Relaxed point defects in Na3As (P63cm)

Each is one defect in a periodic cell, named by the atoms that it adds and removes. Nearby atoms may have rearranged, and its site needn't be the most stable one. Unless it was free, the lattice is the bulk crystal's, which may come from another functional.

Na in place of one As atom (As17Na55, charge +2), relaxed in r2SCAN+rVV10:
72
Lattice="8.7007 0 -8.9287 -4.3503 7.535 -8.9287 4.3503 7.535 8.9287" pbc="T T T"
Na 4.094 7.545 -15.135
Na 1.111 7.554 -14.063
Na 5.749 4.584 -14.034
As 5.786 5.03 -11.155
As 1.478 7.536 -11.165
As 5.784 10.041 -11.16
Na 4.349 7.541 -10.886
Na -1.263 7.538 -9.953
Na 7.007 2.644 -9.677
Na 2.837 4.77 -9.655
Na 2.833 10.293 -9.657
Na 7.02 12.412 -9.68
Na 7.501 7.533 -9.543
Na 1.961 7.515 -8.304
Na 5.69 5.255 -8.204
Na 5.687 9.802 -8.218
Na 0.143 4.791 -6.974
Na 0.118 10.275 -7.013
Na 4.36 2.518 -6.891
Na 8.655 5.115 -6.864
Na 8.678 9.958 -6.898
Na 4.359 12.546 -6.868
As 7.275 2.542 -6.698
As 2.938 5.057 -6.684
Na -1.492 7.532 -6.686
As 7.223 7.546 -6.653
As 2.93 9.995 -6.695
As 7.286 12.533 -6.704
Na 4.423 7.514 -6.329
Na 1.617 2.651 -5.216
Na 5.903 4.863 -5.184
Na 9.933 7.545 -5.176
Na 5.935 10.173 -5.179
Na 1.605 12.404 -5.225
Na 10.076 2.977 -5.093
Na 1.599 7.536 -5.143
Na 7.299 2.341 -3.709
Na 3 5.105 -3.728
Na 7.036 7.52 -3.726
Na 3.006 9.968 -3.73
Na 7.299 12.736 -3.716
Na -1.593 7.536 -3.431
Na 4.373 2.511 -2.367
Na -0.001 4.973 -2.382
Na 8.691 5.044 -2.437
Na 8.687 10.025 -2.45
Na 0 10.1 -2.394
Na 4.373 12.57 -2.373
As 1.475 12.598 -2.259
As 1.479 2.461 -2.249
As 5.788 5.041 -2.242
As 1.429 7.533 -2.241
As 10.18 7.532 -2.222
As 5.788 10.031 -2.242
Na 4.343 7.542 -2.059
Na 2.876 4.902 -0.776
Na 7.483 7.543 -0.77
Na 2.869 10.164 -0.773
Na 1.173 2.67 0.628
Na 1.181 12.425 0.629
Na 5.69 5.376 0.662
Na 1.734 7.523 0.706
Na 10.333 7.533 0.741
Na 5.688 9.696 0.665
As 2.866 5.052 2.2
As 7.233 7.533 2.198
As 2.885 10.014 2.201
Na 4.329 7.521 2.564
Na 6.9 7.522 5.102
Na 3.099 5.306 5.191
Na 3.099 9.76 5.192
Na 4.337 7.534 7.176

Na in place of one As atom (As17Na55, charge -2), relaxed in r2SCAN+rVV10:
72
Lattice="8.7007 0 -8.9287 -4.3503 7.535 -8.9287 4.3503 7.535 8.9287" pbc="T T T"
Na 4.251 7.597 -15.24
Na 1.187 7.55 -14.153
Na 5.925 4.721 -14.009
Na 5.874 10.359 -14.028
Na 6.858 7.541 -12.487
As 1.505 7.538 -11.279
As 5.732 4.998 -11.035
As 5.735 10.06 -11.042
Na 4.336 7.532 -10.784
Na -1.21 7.581 -9.82
Na 7.104 2.721 -9.682
Na 7.098 12.359 -9.666
Na 2.885 4.763 -9.625
Na 7.536 7.504 -9.568
Na 2.84 10.289 -9.632
Na 1.773 7.483 -8.299
Na 5.687 9.814 -8.161
Na 5.71 5.216 -8.137
Na 0.086 4.878 -6.991
Na 0.023 10.173 -7
Na 4.341 12.557 -6.974
Na 4.335 2.532 -6.905
Na 8.703 10.026 -6.864
Na 8.699 5.057 -6.839
As 7.229 2.565 -6.714
As 2.962 5.057 -6.676
Na -1.446 7.536 -6.684
As 7.231 7.547 -6.653
As 2.924 10.011 -6.677
As 7.265 12.566 -6.7
Na 4.36 7.53 -6.32
Na 1.545 2.734 -5.273
Na 1.541 12.346 -5.273
Na 5.881 4.818 -5.167
Na 9.937 7.532 -5.17
Na 5.915 10.233 -5.168
Na 1.367 7.47 -5.044
Na 7.369 2.269 -3.751
Na 3.001 5.09 -3.717
Na 7.018 7.512 -3.741
Na 2.996 9.965 -3.723
Na 7.366 12.811 -3.732
Na -0.07 5.069 -2.634
Na -0.064 9.981 -2.575
As 1.423 2.563 -2.389
Na 8.712 5.03 -2.42
Na 8.712 10.028 -2.448
As 1.432 12.498 -2.372
Na 4.365 2.511 -2.298
As 5.814 10.012 -2.257
As 5.818 5.05 -2.243
As 10.207 7.529 -2.229
Na 4.37 12.569 -2.188
As 1.521 7.518 -2.101
Na 4.365 7.526 -2.006
Na 7.5 7.532 -0.755
Na 2.736 10.127 -0.751
Na 2.702 4.915 -0.744
Na 1.253 2.457 0.599
Na 1.334 12.596 0.59
Na 5.606 5.358 0.659
Na 10.436 7.562 0.701
Na 5.625 9.735 0.653
Na 1.754 7.54 0.787
As 2.883 5.102 2.237
As 7.223 7.543 2.172
As 2.881 9.986 2.215
Na 4.352 7.546 2.624
Na 6.976 7.531 5.104
Na 3.093 5.305 5.184
Na 3.096 9.745 5.166
Na 4.431 7.538 7.179

Na in place of one As atom (As17Na55, charge +1, atomic moments summing to 0.2 μB), relaxed in r2SCAN+rVV10:
72
Lattice="8.7007 0 -8.9287 -4.3503 7.535 -8.9287 4.3503 7.535 8.9287" pbc="T T T"
Na 4.132 7.594 -15.11
Na 1.122 7.571 -14.095
Na 5.783 4.618 -14.049
Na 5.808 10.422 -14.012
As 1.502 7.544 -11.22
As 5.783 5.031 -11.144
As 5.766 10.068 -11.091
Na 4.353 7.55 -10.886
Na -1.22 7.484 -9.898
Na 7.015 2.66 -9.671
Na 2.84 10.273 -9.656
Na 7.037 12.4 -9.667
Na 2.837 4.783 -9.647
Na 7.495 7.537 -9.554
Na 1.88 7.496 -8.309
Na 5.702 5.238 -8.19
Na 5.676 9.808 -8.187
Na 0.123 4.817 -7.072
Na 4.347 2.526 -6.894
Na 8.684 9.973 -6.905
Na 0.067 10.235 -6.918
Na 4.358 12.553 -6.882
Na 8.662 5.089 -6.833
As 7.23 2.561 -6.718
As 2.956 5.048 -6.673
Na -1.499 7.513 -6.704
As 7.227 7.546 -6.652
As 2.918 9.999 -6.694
As 7.295 12.556 -6.703
Na 4.409 7.515 -6.339
Na 1.598 2.673 -5.226
Na 5.872 4.846 -5.191
Na 1.538 7.513 -5.154
Na 9.948 7.552 -5.193
Na 5.931 10.191 -5.175
Na 1.586 12.406 -5.24
Na 7.33 2.344 -3.729
Na 2.998 5.107 -3.726
Na 7.042 7.513 -3.732
Na 2.989 9.968 -3.733
Na 7.314 12.77 -3.726
Na -1.628 7.58 -3.486
Na 8.688 10.03 -2.454
Na 4.376 2.493 -2.367
Na -0.005 4.987 -2.382
Na 8.692 5.044 -2.426
Na -0.023 10.08 -2.432
As 1.454 12.571 -2.311
Na 4.376 12.57 -2.324
As 1.475 2.466 -2.245
As 5.788 5.037 -2.245
As 1.439 7.533 -2.229
As 10.187 7.535 -2.228
As 5.793 10.026 -2.243
Na 4.345 7.539 -2.055
Na 2.865 4.897 -0.768
Na 7.484 7.54 -0.768
Na 2.86 10.174 -0.766
Na 1.252 12.481 0.615
Na 1.172 2.624 0.67
Na 5.683 5.355 0.669
Na 1.734 7.521 0.71
Na 10.349 7.546 0.737
Na 5.683 9.704 0.671
As 2.865 5.076 2.194
As 7.229 7.535 2.196
As 2.888 9.986 2.215
Na 4.333 7.517 2.569
Na 6.928 7.525 5.118
Na 3.082 5.297 5.184
Na 3.1 9.765 5.192
Na 4.364 7.518 7.173

Na in place of one As atom (As17Na55, charge -1, atomic moments summing to 0.2 μB), relaxed in r2SCAN+rVV10:
72
Lattice="8.7007 0 -8.9287 -4.3503 7.535 -8.9287 4.3503 7.535 8.9287" pbc="T T T"
Na 4.217 7.602 -15.187
Na 1.176 7.542 -14.145
Na 5.876 4.686 -14.028
Na 5.865 10.382 -14.03
Na 6.879 7.553 -12.474
As 1.485 7.552 -11.262
As 5.735 5.023 -11.069
As 5.741 10.058 -11.063
Na 4.317 7.549 -10.784
Na -1.213 7.528 -9.832
Na 7.097 2.713 -9.691
Na 7.092 12.364 -9.671
Na 2.877 4.754 -9.629
Na 7.515 7.516 -9.567
Na 2.84 10.295 -9.644
Na 1.801 7.487 -8.302
Na 5.716 5.212 -8.151
Na 5.689 9.816 -8.175
Na 0.104 4.858 -7.021
Na 4.348 12.549 -6.973
Na 4.337 2.521 -6.903
Na 8.697 10.005 -6.87
Na 0.041 10.198 -6.948
Na 8.674 5.077 -6.844
As 7.224 2.565 -6.733
As 2.972 5.048 -6.669
Na -1.438 7.508 -6.675
As 7.233 7.55 -6.65
As 2.924 10.002 -6.684
As 7.28 12.569 -6.703
Na 4.388 7.518 -6.328
Na 1.571 12.382 -5.259
Na 1.571 2.706 -5.249
Na 5.876 4.825 -5.176
Na 9.947 7.538 -5.183
Na 5.919 10.232 -5.17
Na 1.432 7.479 -5.082
Na 7.359 2.281 -3.753
Na 3.005 5.093 -3.717
Na 7.024 7.516 -3.74
Na 2.997 9.971 -3.724
Na 7.348 12.809 -3.723
Na -0.061 5.052 -2.573
Na -0.056 10.011 -2.538
Na 8.715 10.027 -2.459
Na 8.703 5.03 -2.406
As 1.44 2.531 -2.33
Na 4.365 2.522 -2.331
As 5.813 10.011 -2.255
As 1.434 12.524 -2.344
As 5.808 5.048 -2.246
As 10.21 7.523 -2.236
Na 4.371 12.562 -2.194
As 1.487 7.531 -2.139
Na 4.349 7.532 -2.024
Na 2.714 4.931 -0.759
Na 7.496 7.53 -0.761
Na 2.756 10.13 -0.756
Na 1.236 2.521 0.642
Na 1.314 12.559 0.613
Na 5.616 5.36 0.658
Na 10.413 7.562 0.706
Na 5.63 9.724 0.659
Na 1.733 7.537 0.77
As 2.875 5.1 2.211
As 7.223 7.536 2.18
As 2.884 9.977 2.22
Na 4.347 7.537 2.614
Na 6.998 7.523 5.121
Na 3.095 5.301 5.177
Na 3.098 9.747 5.17
Na 4.416 7.532 7.15

Na in place of one As atom (As17Na55, charge +3, atomic moments summing to 0.3 μB), relaxed in r2SCAN+rVV10:
72
Lattice="8.7007 0 -8.9287 -4.3503 7.535 -8.9287 4.3503 7.535 8.9287" pbc="T T T"
Na 3.987 7.529 -14.954
Na 1.025 7.544 -14.017
As 5.795 5.032 -11.17
As 5.795 10.036 -11.172
As 1.496 7.531 -11.142
Na 4.367 7.538 -10.917
Na -1.248 7.527 -10.037
Na 6.98 2.641 -9.668
Na 2.841 4.754 -9.654
Na 2.826 10.297 -9.66
Na 7.003 12.417 -9.673
Na 7.513 7.553 -9.516
Na 2.057 7.52 -8.309
Na 5.666 5.306 -8.227
Na 5.661 9.772 -8.223
Na 0.176 4.756 -7.063
Na 0.168 10.321 -7.125
Na 4.372 2.519 -6.898
Na 8.646 5.127 -6.877
Na 8.664 9.95 -6.888
Na 4.355 12.547 -6.872
As 7.305 2.532 -6.688
As 2.943 5.075 -6.683
Na -1.588 7.547 -6.714
As 2.937 9.979 -6.687
As 7.305 12.531 -6.694
As 7.224 7.543 -6.646
Na 4.444 7.52 -6.268
Na 1.621 2.66 -5.224
Na 5.921 4.873 -5.185
Na 9.918 7.541 -5.161
Na 5.936 10.186 -5.179
Na 1.596 12.391 -5.233
Na 10.056 3.03 -5.08
Na 1.621 7.54 -5.138
Na 10.069 12.053 -5.083
Na 7.289 2.356 -3.692
Na 3.005 5.089 -3.731
Na 7.039 7.532 -3.711
Na 3.015 9.983 -3.731
Na 7.29 12.711 -3.693
Na -1.548 7.531 -3.368
Na 8.694 10.025 -2.454
Na 4.384 2.497 -2.379
Na 0.002 4.957 -2.375
Na 8.69 5.05 -2.445
Na 0.005 10.111 -2.4
Na 4.391 12.57 -2.381
As 5.789 5.035 -2.25
As 1.419 7.531 -2.257
As 1.49 2.448 -2.235
As 10.187 7.532 -2.209
As 5.794 10.03 -2.246
As 1.488 12.609 -2.249
Na 4.334 7.539 -2.097
Na 2.903 4.899 -0.799
Na 7.51 7.547 -0.766
Na 2.896 10.165 -0.796
Na 1.128 2.731 0.615
Na 5.708 5.439 0.638
Na 1.16 12.353 0.608
Na 1.725 7.53 0.684
Na 5.698 9.646 0.652
Na 10.367 7.519 0.771
As 2.866 5.039 2.19
As 7.229 7.538 2.203
As 2.879 10.028 2.193
Na 4.325 7.529 2.562
Na 6.807 7.517 5.08
Na 3.107 5.323 5.205
Na 3.114 9.746 5.205
Na 4.332 7.535 7.228
